Relaxed point defects in Ga9As8N (P1)

Each is one defect in a periodic cell, named by the atoms that it adds and removes. Nearby atoms may have rearranged, and its site needn't be the most stable one. Unless it was free, the lattice is the bulk crystal's, which may come from another functional.

Ga in place of one N atom (As48Ga55N5, charge -1, atomic moments summing to 0.6 μB), loosely relaxed in r2SCAN:
108
Lattice="-5.2371 -8.9148 0.0012 -12.2388 8.9132 0.0002 0.8324 3.7727 -14.6659" pbc="T T T"
Ga -4.394 -5.122 -14.659
Ga -6.828 7.604 -14.663
Ga -3.385 -1.297 -14.616
Ga -7.804 3.716 -14.624
As -5.318 -2.81 -14.388
As -8.682 5.998 -14.391
Ga -8.928 -0.154 -14.005
As -9.594 2.213 -13.874
As -0.935 2.264 -13.803
Ga -12.681 8.733 -13.819
N -5.248 7.511 -13.354
Ga -13.34 5.587 -13.284
Ga -4.575 5.6 -13.281
N -14.152 7.451 -13.215
Ga -14.1 1.506 -12.792
As -14.964 3.796 -12.848
As -6.169 3.793 -12.797
Ga -5.313 1.528 -12.72
As -7.106 -0.098 -12.304
As -10.65 8.807 -12.279
Ga -6.152 -2.322 -12.166
Ga -9.641 6.589 -12.235
Ga -10.555 2.874 -11.722
Ga -1.842 2.925 -11.68
As -11.49 5.133 -11.703
As -2.778 5.163 -11.66
Ga -11.212 -0.968 -11.494
Ga -2.558 -1.016 -11.375
As -12.263 1.235 -11.211
As -3.504 1.235 -11.155
As -7.812 6.502 -10.653
As -4.359 -2.45 -10.57
Ga -15.816 4.186 -10.606
Ga -7.067 4.217 -10.579
Ga -7.919 0.428 -10.074
As -8.83 2.682 -10
As -0.089 2.655 -9.994
Ga -11.404 9.317 -10.04
As -9.687 -1.098 -9.527
Ga -12.249 5.57 -9.456
As -13.187 7.787 -9.493
Ga -8.777 -3.324 -9.424
Ga -13.086 1.75 -8.962
As -14.012 3.991 -8.967
Ga -4.35 1.762 -8.934
As -5.279 4 -8.908
Ga -5.23 -1.954 -8.357
As -6.165 0.273 -8.387
Ga -8.687 6.969 -8.413
As -9.649 9.18 -8.368
Ga -6.109 -5.778 -7.751
As -6.983 -3.532 -7.816
Ga -9.624 3.179 -7.757
As -10.473 5.431 -7.822
Ga -10.494 -0.596 -7.254
Ga -1.757 -0.619 -7.219
As -11.402 1.626 -7.228
As -2.672 1.607 -7.196
As -3.51 -2.187 -6.666
Ga -14.821 4.485 -6.722
Ga -6.088 4.497 -6.655
As -6.982 6.742 -6.706
Ga -7.021 0.754 -6.161
As -4.361 -5.92 -6.067
Ga -15.693 0.742 -6.127
As -7.888 3.017 -6.066
Ga -7.83 -3.028 -5.621
Ga -11.294 5.933 -5.585
As -8.742 -0.808 -5.547
As -12.239 8.162 -5.5
Ga -12.189 2.077 -4.962
Ga -3.526 2.08 -4.967
As -13.056 4.347 -5.039
As -4.336 4.354 -4.945
Ga -13.011 -1.674 -4.475
Ga -4.372 -1.651 -4.451
As -13.997 0.543 -4.41
As -5.343 0.545 -4.435
Ga -5.285 -5.361 -3.865
As -6.224 -3.135 -3.827
Ga -8.728 3.579 -3.82
As -9.63 5.834 -3.841
As -10.351 1.842 -3.368
As -1.76 1.969 -3.309
Ga -9.343 -0.381 -3.172
Ga -0.652 -0.258 -3.148
Ga -14.032 4.837 -2.865
As -11.245 -1.866 -2.773
As -2.577 -1.766 -2.808
Ga -10.268 -4.12 -2.614
Ga -6.42 0.777 -2.224
Ga -15.116 0.897 -2.235
As -6.91 3.222 -2.229
As -15.75 3.258 -2.229
N -7.897 -0.599 -1.763
N -11.397 8.555 -1.797
Ga -7.37 -2.64 -1.661
Ga -10.773 6.589 -1.741
Ga -8.015 -6.011 -1.271
Ga -11.354 2.618 -1.331
N -8.83 -4.153 -1.203
Ga -12.25 4.802 -1.174
Ga -12.3 -1.215 -0.667
Ga -3.582 -1.173 -0.673
As -13.189 1.044 -0.727
As -4.478 1.111 -0.74
As -8.763 6.067 -0.251
As -5.323 -2.834 -0.217

Ga in place of one As atom (As47Ga55N6, charge -2), loosely relaxed in r2SCAN:
108
Lattice="-5.2371 -8.9148 0.0012 -12.2388 8.9132 0.0002 0.8324 3.7727 -14.6659" pbc="T T T"
Ga -16.637 3.773 -14.661
Ga -7.896 3.778 -14.655
As -5.273 -2.799 -14.415
As -8.792 6.105 -14.417
Ga -8.941 -0.142 -14.023
Ga -12.436 8.773 -14.024
As -9.666 2.219 -13.905
As -0.919 2.225 -13.886
N -13.996 7.51 -13.365
N -5.258 7.516 -13.358
Ga -13.32 5.58 -13.324
Ga -4.587 5.598 -13.303
Ga -14.092 1.543 -12.792
Ga -5.339 1.548 -12.758
As -14.976 3.819 -12.834
As -6.228 3.817 -12.832
As -7.12 -0.094 -12.318
As -10.614 8.799 -12.325
Ga -6.134 -2.316 -12.203
Ga -9.61 6.572 -12.206
Ga -10.564 2.874 -11.73
Ga -1.827 2.883 -11.721
As -11.491 5.136 -11.712
As -2.751 5.143 -11.712
Ga -11.215 -0.969 -11.495
Ga -2.474 -0.975 -11.502
As -12.272 1.239 -11.225
As -3.519 1.238 -11.187
As -4.307 -2.417 -10.639
Ga -15.815 4.202 -10.583
Ga -7.07 4.212 -10.585
As -7.801 6.501 -10.621
Ga -7.933 0.427 -10.079
Ga -11.425 9.32 -10.088
As -8.84 2.681 -10.008
As -0.1 2.663 -10.009
Ga -8.763 -3.329 -9.471
As -9.696 -1.108 -9.528
Ga -12.26 5.565 -9.466
As -13.198 7.792 -9.534
Ga -13.095 1.749 -8.982
Ga -4.363 1.762 -8.944
As -14.021 3.997 -8.927
As -5.269 4.007 -8.938
Ga -5.22 -1.937 -8.413
As -6.179 0.278 -8.393
Ga -8.698 6.965 -8.392
As -9.673 9.179 -8.404
Ga -6.138 -5.756 -7.764
As -6.988 -3.5 -7.84
As -10.482 5.411 -7.834
Ga -9.635 3.146 -7.745
Ga -10.513 -0.596 -7.23
Ga -1.789 -0.622 -7.244
As -11.448 1.619 -7.242
As -2.684 1.611 -7.208
As -3.538 -2.188 -6.688
Ga -14.823 4.494 -6.653
Ga -6.089 4.495 -6.675
As -7.016 6.736 -6.668
Ga -15.748 0.73 -6.156
As -4.39 -5.915 -6.084
Ga -7.036 0.744 -6.146
As -7.872 3.019 -6.075
Ga -7.855 -2.984 -5.627
Ga -11.348 5.9 -5.61
As -8.788 -0.769 -5.489
As -12.281 8.14 -5.531
Ga -3.515 2.077 -4.958
As -13.068 4.327 -4.966
As -4.332 4.351 -4.954
Ga -12.158 2.046 -4.92
Ga -4.367 -1.679 -4.45
Ga -13.096 -1.661 -4.428
As -5.332 0.528 -4.419
As -14.069 0.552 -4.442
Ga -5.236 -5.352 -3.851
As -6.233 -3.143 -3.834
Ga -8.79 3.53 -3.825
As -9.721 5.791 -3.839
Ga -10.429 1.925 -3.31
As -1.725 1.96 -3.303
Ga -0.685 -0.312 -3.158
Ga -9.429 -0.236 -3.061
As -11.26 -1.894 -2.808
As -2.556 -1.857 -2.805
Ga -10.28 -4.138 -2.603
Ga -13.772 4.809 -2.644
Ga -15.169 0.776 -2.235
Ga -6.465 0.782 -2.218
As -15.663 3.235 -2.24
As -6.922 3.236 -2.236
N -11.464 8.359 -1.775
Ga -7.383 -2.618 -1.662
N -7.904 -0.612 -1.725
Ga -10.913 6.309 -1.698
Ga -11.488 2.981 -1.441
Ga -8.004 -6.005 -1.277
N -8.82 -4.146 -1.206
N -12.376 4.828 -1.203
Ga -12.351 -1.18 -0.756
As -13.221 1.112 -0.773
As -4.477 1.114 -0.759
Ga -3.599 -1.175 -0.719
As -8.846 6.072 -0.269
As -5.32 -2.845 -0.237
Ga -4.159 -5.055 -0.009
Ga -7.683 3.83 -0.002

Ga in place of one As atom (As47Ga55N6, charge -1, atomic moments summing to 0.6 μB), relaxed in r2SCAN:
108
Lattice="-5.2371 -8.9148 0.0012 -12.2388 8.9132 0.0002 0.8324 3.7727 -14.6659" pbc="T T T"
Ga -4.402 -5.126 -14.662
Ga -7.884 3.759 -14.663
Ga -6.84 7.617 -14.659
As -5.28 -2.794 -14.408
As -8.774 6.097 -14.433
Ga -8.935 -0.143 -14.02
Ga -12.437 8.792 -14.02
As -9.659 2.217 -13.902
As -0.92 2.236 -13.889
N -13.994 7.524 -13.372
N -5.256 7.519 -13.353
Ga -13.298 5.608 -13.34
Ga -4.587 5.601 -13.296
As -14.955 3.833 -12.863
Ga -5.341 1.548 -12.756
Ga -14.084 1.551 -12.79
As -6.228 3.819 -12.829
As -7.121 -0.094 -12.315
As -10.614 8.809 -12.329
Ga -6.142 -2.318 -12.195
Ga -9.625 6.582 -12.218
Ga -10.56 2.874 -11.724
Ga -1.828 2.886 -11.72
As -11.489 5.136 -11.721
As -2.762 5.141 -11.699
Ga -11.216 -0.967 -11.493
Ga -2.476 -0.969 -11.505
As -12.269 1.241 -11.215
As -3.52 1.242 -11.188
As -4.307 -2.414 -10.643
Ga -15.798 4.211 -10.602
Ga -7.081 4.206 -10.579
As -7.807 6.497 -10.639
Ga -7.935 0.422 -10.075
Ga -11.425 9.323 -10.089
As -8.847 2.673 -9.99
As -0.086 2.669 -10.024
Ga -8.779 -3.336 -9.456
As -9.702 -1.11 -9.526
Ga -12.265 5.568 -9.473
As -13.199 7.794 -9.541
Ga -13.098 1.747 -8.969
Ga -4.365 1.761 -8.946
As -14.019 3.995 -8.933
As -5.293 4 -8.913
Ga -5.224 -1.94 -8.417
As -6.179 0.277 -8.391
Ga -8.709 6.958 -8.405
As -9.675 9.174 -8.406
As -6.985 -3.514 -7.851
Ga -6.128 -5.764 -7.776
As -10.493 5.408 -7.836
Ga -9.655 3.142 -7.728
Ga -1.796 -0.63 -7.252
Ga -10.515 -0.606 -7.233
As -11.458 1.608 -7.212
As -2.678 1.607 -7.218
As -3.545 -2.193 -6.691
Ga -14.831 4.492 -6.664
As -7.023 6.724 -6.679
Ga -6.119 4.476 -6.637
Ga -15.767 0.72 -6.169
As -4.391 -5.921 -6.088
Ga -7.035 0.735 -6.145
As -7.931 2.996 -6.011
Ga -7.838 -3.015 -5.639
Ga -11.359 5.895 -5.616
As -8.773 -0.803 -5.512
As -12.292 8.132 -5.532
Ga -3.502 2.07 -4.966
As -13.081 4.325 -4.966
As -4.33 4.342 -4.954
Ga -12.231 2.027 -4.907
Ga -4.366 -1.684 -4.454
Ga -13.087 -1.676 -4.441
As -14.1 0.52 -4.444
As -5.325 0.527 -4.426
Ga -5.233 -5.359 -3.854
As -6.229 -3.151 -3.837
As -9.736 5.801 -3.83
Ga -8.77 3.575 -3.725
Ga -10.456 1.883 -3.323
As -1.724 1.959 -3.303
Ga -0.686 -0.308 -3.159
Ga -9.375 -0.266 -3.114
As -11.254 -1.872 -2.812
As -2.557 -1.851 -2.803
Ga -10.261 -4.116 -2.618
Ga -13.778 4.819 -2.644
Ga -15.172 0.786 -2.237
Ga -6.439 0.775 -2.223
As -15.663 3.238 -2.236
As -6.895 3.237 -2.213
N -11.464 8.373 -1.774
Ga -7.373 -2.626 -1.668
N -7.895 -0.612 -1.74
Ga -10.911 6.336 -1.687
Ga -11.453 3.038 -1.401
Ga -8.001 -6.001 -1.277
N -8.819 -4.142 -1.209
N -12.365 4.845 -1.207
Ga -12.333 -1.175 -0.753
As -13.183 1.129 -0.806
As -4.474 1.12 -0.755
Ga -3.6 -1.168 -0.72
As -8.836 6.084 -0.27
As -5.32 -2.837 -0.237
Ga -4.166 -5.048 -0.005
